Relaxed crystal structures

CaCr6Sn (I4/mmm), relaxed in r2SCAN:
{"group": "I4/mmm", "cell": {"a": 4.318, "c": 28.48}, "sites": [["Ca", "4c", 0, 0.5, 0], ["Cr", "4d", 0, 0.5, 0.25], ["Cr", "4e", 0, 0, 0.0933], ["Cr", "4e", 0, 0, 0.1984], ["Cr", "4e", 0, 0, 0.3028], ["Cr", "8g", 0, 0.5, 0.1469], ["Sn", "4e", 0, 0, 0.4162]]}

CaCr6Sn (Cmcm), relaxed in r2SCAN:
{"group": "Cmcm", "cell": {"a": 4.305, "b": 29.889, "c": 4.303}, "sites": [["Ca", "4c", 0, 0.2057, 0.25], ["Sn", "4c", 0, 0.3195, 0.25], ["Cr", "4c", 0, 0.9755, 0.25], ["Cr", "4c", 0, 0.5242, 0.25], ["Cr", "4c", 0, 0.0748, 0.25], ["Cr", "4c", 0, 0.4249, 0.25], ["Cr", "4c", 0, 0.8782, 0.25], ["Cr", "4c", 0, 0.6216, 0.25]]}

CaCr6Sn (P21/m), relaxed in r2SCAN:
{"group": "P2_1/m", "cell": {"a": 5.885, "b": 3.06, "c": 15.421, "beta": 84.58}, "sites": [["Ca", "2e", 0.7714, 0.25, 0.4159], ["Sn", "2e", 0.2822, 0.75, 0.3717], ["Cr", "2e", 0.1126, 0.25, 0.0479], ["Cr", "2e", 0.6136, 0.25, 0.0482], ["Cr", "2e", 0.339, 0.75, 0.1454], ["Cr", "2e", 0.8385, 0.75, 0.1472], ["Cr", "2e", 0.5615, 0.25, 0.2397], ["Cr", "2e", 1.0698, 0.25, 0.2395]]}

CaCr6Sn (Pmma), relaxed in r2SCAN:
{"group": "Pmma", "cell": {"a": 4.258, "b": 4.298, "c": 59.595}, "sites": [["Ca", "2e", 0.25, 0, 0.3272], ["Ca", "2f", 0.25, 0.5, 0.6291], ["Ca", "2f", 0.25, 0.5, 0.428], ["Ca", "2e", 0.25, 0, 0.5287], ["Sn", "2f", 0.25, 0.5, 0.6857], ["Sn", "2e", 0.25, 0, 0.3832], ["Sn", "2e", 0.25, 0, 0.5843], ["Sn", "2f", 0.25, 0.5, 0.4837], ["Cr", "2e", 0.25, 0, 0.0124], ["Cr", "2f", 0.25, 0.5, 0.9876], ["Cr", "2e", 0.25, 0, 0.9628], ["Cr", "2f", 0.25, 0.5, 0.0372], ["Cr", "2e", 0.25, 0, 0.0621], ["Cr", "2f", 0.25, 0.5, 0.9379], ["Cr", "2e", 0.25, 0, 0.9131], ["Cr", "2f", 0.25, 0.5, 0.0869], ["Cr", "2e", 0.25, 0, 0.1117], ["Cr", "2f", 0.25, 0.5, 0.8883], ["Cr", "2e", 0.25, 0, 0.8635], ["Cr", "2f", 0.25, 0.5, 0.1365], ["Cr", "2e", 0.25, 0, 0.1613], ["Cr", "2f", 0.25, 0.5, 0.8386], ["Cr", "2e", 0.25, 0, 0.8138], ["Cr", "2f", 0.25, 0.5, 0.1862], ["Cr", "2e", 0.25, 0, 0.211], ["Cr", "2f", 0.25, 0.5, 0.7889], ["Cr", "2e", 0.25, 0, 0.7643], ["Cr", "2f", 0.25, 0.5, 0.2357], ["Cr", "2e", 0.25, 0, 0.261], ["Cr", "2f", 0.25, 0.5, 0.7389], ["Cr", "2e", 0.25, 0, 0.7154], ["Cr", "2f", 0.25, 0.5, 0.2846]]}

CaCr6Sn (R-3), relaxed in r2SCAN:
{"group": "R-3", "cell": {"a": 8.171, "c": 7.464}, "sites": [["Ca", "3a", 0, 0, 0], ["Cr", "18f", 0.0135, 0.3155, 0.2738], ["Sn", "3b", 0, 0, 0.5]]}

CaCr6Sn (Pmma), relaxed in r2SCAN:
{"group": "Pmma", "cell": {"a": 4.32, "b": 4.272, "c": 15.052}, "sites": [["Ca", "2e", 0.25, 0, 0.4039], ["Sn", "2f", 0.25, 0.5, 0.6397], ["Cr", "2e", 0.25, 0, 0.9513], ["Cr", "2f", 0.25, 0.5, 0.0482], ["Cr", "2e", 0.25, 0, 0.1488], ["Cr", "2f", 0.25, 0.5, 0.851], ["Cr", "2e", 0.25, 0, 0.7579], ["Cr", "2f", 0.25, 0.5, 0.2418]]}

MgCr6Sn (Cmcm), relaxed in r2SCAN:
{"group": "Cmcm", "cell": {"a": 4.256, "b": 28.146, "c": 4.255}, "sites": [["Mg", "4c", 0, 0.2025, 0.25], ["Sn", "4c", 0, 0.3072, 0.25], ["Cr", "4c", 0, 0.9741, 0.25], ["Cr", "4c", 0, 0.5258, 0.25], ["Cr", "4c", 0, 0.0797, 0.25], ["Cr", "4c", 0, 0.4203, 0.25], ["Cr", "4c", 0, 0.8708, 0.25], ["Cr", "4c", 0, 0.6291, 0.25]]}

MgCr6Sn (I4/mmm), relaxed in r2SCAN:
{"group": "I4/mmm", "cell": {"a": 4.223, "c": 28.003}, "sites": [["Mg", "4c", 0, 0.5, 0], ["Cr", "4d", 0, 0.5, 0.25], ["Cr", "4e", 0, 0, 0.0855], ["Cr", "4e", 0, 0, 0.1966], ["Cr", "4e", 0, 0, 0.3035], ["Cr", "8g", 0, 0.5, 0.1444], ["Sn", "4e", 0, 0, 0.4223]]}

CaCr6Sn (P21/m), relaxed in r2SCAN:
{"group": "P2_1/m", "cell": {"a": 4.897, "b": 4.239, "c": 40.57, "beta": 91.07}, "sites": [["Ca", "2e", 0.2096, 0.25, 0.3254], ["Ca", "2e", 0.267, 0.25, 0.6111], ["Ca", "2e", 0.7455, 0.25, 0.4665], ["Cr", "2e", 0.0288, 0.25, 0.8833], ["Cr", "2e", 0.0781, 0.25, 0.226], ["Cr", "2e", 0.1112, 0.25, 0.8212], ["Cr", "2e", 0.1597, 0.25, 0.1636], ["Cr", "2e", 0.1999, 0.25, 0.7602], ["Cr", "2e", 0.2415, 0.25, 0.1012], ["Cr", "2e", 0.3236, 0.25, 0.0389], ["Cr", "2e", 0.4058, 0.25, 0.9767], ["Cr", "2e", 0.4879, 0.25, 0.9144], ["Cr", "2e", 0.5467, 0.25, 0.2589], ["Cr", "2e", 0.5702, 0.25, 0.8522], ["Cr", "2e", 0.6192, 0.25, 0.1945], ["Cr", "2e", 0.6531, 0.25, 0.7899], ["Cr", "2e", 0.7005, 0.25, 0.1322], ["Cr", "2e", 0.7473, 0.25, 0.7298], ["Cr", "2e", 0.7826, 0.25, 0.07], ["Cr", "2e", 0.8647, 0.25, 0.0078], ["Cr", "2e", 0.9469, 0.25, 0.9455], ["Sn", "2e", 0.2357, 0.25, 0.405], ["Sn", "2e", 0.2723, 0.25, 0.6931], ["Sn", "2e", 0.7563, 0.25, 0.5468]]}
